Relaxed surfaces of Fe3Co2 (R-3m)

Miller indices refer to the conventional cell with roughly a = 4.0 Å, c = 12.4 Å. A slab's termination, or an adsorbate's site, needn't be the most stable one. Unless it was free, the lattice is the bulk crystal's, which may come from another functional.

A (01-15) slab (12 Co and 18 Fe atoms, net moment 73.5 μB), relaxed in r2SCAN:
30
Lattice="4.0155 0 0 2.0077 7.1017 0 0 0 24.2496" pbc="T T F"
Fe 4.015 5.611 7.035
Fe 4.015 0.052 7.125
Fe 4.015 2.837 7.093
Co 2.008 1.409 7.177
Co 2.008 4.258 7.221
Co 4.015 1.433 9.114
Fe 2.008 2.823 9.095
Fe 4.015 4.295 9.135
Co 2.008 5.699 9.099
Fe 4.015 7.1 9.088
Fe 0 -0.001 11.096
Co 4.015 2.855 11.12
Fe 2.008 4.281 11.125
Co 4.015 5.702 11.118
Fe 2.008 1.455 11.158
Co 2.008 0.014 13.132
Fe 4.015 1.435 13.124
Co 2.008 2.861 13.13
Fe 4.015 4.26 13.091
Fe 2.008 5.716 13.153
Fe 2.008 1.42 15.115
Co 2.008 4.283 15.136
Co 4.015 0.017 15.151
Fe 4.015 2.893 15.155
Fe 4.015 5.717 15.161
Co 4.015 1.458 17.029
Co 4.015 4.307 17.073
Fe 2.008 5.664 17.125
Fe 2.008 0.105 17.214
Fe 2.008 2.878 17.157

A (11-20) slab (12 Co and 18 Fe atoms, net moment 73.3 μB), relaxed in r2SCAN:
30
Lattice="4.7135 0 0 1.2927 6.0556 0 0 0 24.1787" pbc="T T F"
Fe 0 0 7.086
Fe 2.201 1.237 7.066
Fe 3.805 4.819 7.066
Co 4.318 2.418 7.152
Co 1.688 3.637 7.152
Co 3.422 0.601 9.076
Fe 0.832 1.791 9.073
Fe 3.003 3.028 9.069
Fe 5.174 4.264 9.073
Co 2.585 5.454 9.076
Fe 0 0 11.089
Fe 2.178 1.23 11.091
Co 4.294 2.424 11.085
Co 1.713 3.631 11.085
Fe 3.828 4.826 11.091
Co 3.423 0.603 13.094
Fe 0.825 1.798 13.087
Fe 3.003 3.028 13.09
Fe 5.181 4.258 13.087
Co 2.583 5.452 13.094
Fe 0 0 15.109
Fe 2.171 1.236 15.106
Co 4.295 2.426 15.102
Co 1.711 3.629 15.102
Fe 3.835 4.819 15.106
Co 3.398 0.61 17.027
Co 2.608 5.446 17.027
Fe 0.802 1.791 17.112
Fe 3.003 3.028 17.092
Fe 5.204 4.265 17.112

A (0001) slab (6 Co and 9 Fe atoms, net moment 37.1 μB), relaxed in r2SCAN:
15
Lattice="4.0155 0 0 -2.0077 3.4775 0 0 0 25.5556" pbc="T T F"
Fe 0 0 7.173
Co 2.008 1.159 7.926
Fe 0 2.318 8.561
Co 0 0 9.502
Fe 2.008 1.159 10.285
Fe 0 2.318 11.176
Co 0 0 11.951
Fe 2.008 1.159 12.778
Co 0 2.318 13.604
Fe 0 0 14.38
Fe 2.008 1.159 15.271
Co 0 2.318 16.054
Fe 0 0 16.994
Co 2.008 1.159 17.629
Fe 0 2.318 18.383

A (01-18) slab (16 Co and 24 Fe atoms, net moment 98.3 μB), relaxed in r2SCAN:
40
Lattice="4.0155 0 0 0 10.1409 0 0 0 25.0481" pbc="T T F"
Fe 0 1.053 7.177
Co 2.008 2.434 7.425
Fe 0 3.809 7.626
Co 2.008 5.16 8.008
Fe 0 6.513 8.097
Fe 2.008 7.996 8.456
Co 0 9.308 8.749
Fe 2.008 0.555 8.892
Co 0 1.991 9.301
Fe 2.008 3.36 9.565
Fe 0 4.798 9.898
Co 2.008 6.181 10.13
Fe 0 7.544 10.395
Co 2.008 8.943 10.679
Fe 0 0.185 10.93
Fe 2.008 1.606 11.291
Co 0 2.988 11.548
Fe 2.008 4.394 11.84
Co 0 5.784 12.118
Fe 2.008 7.161 12.364
Fe 0 8.564 12.684
Co 2.008 9.941 12.93
Fe 0 1.189 13.208
Co 2.008 2.595 13.5
Fe 0 3.977 13.757
Fe 2.008 5.399 14.118
Co 0 6.781 14.369
Fe 2.008 8.18 14.653
Co 0 9.543 14.918
Fe 2.008 0.785 15.15
Fe 0 2.224 15.483
Co 2.008 3.592 15.747
Fe 0 5.028 16.156
Co 2.008 6.416 16.299
Fe 0 7.728 16.592
Co 0 0.423 17.04
Fe 2.008 9.211 16.951
Fe 2.008 1.775 17.422
Co 0 3.15 17.623
Fe 2.008 4.53 17.871
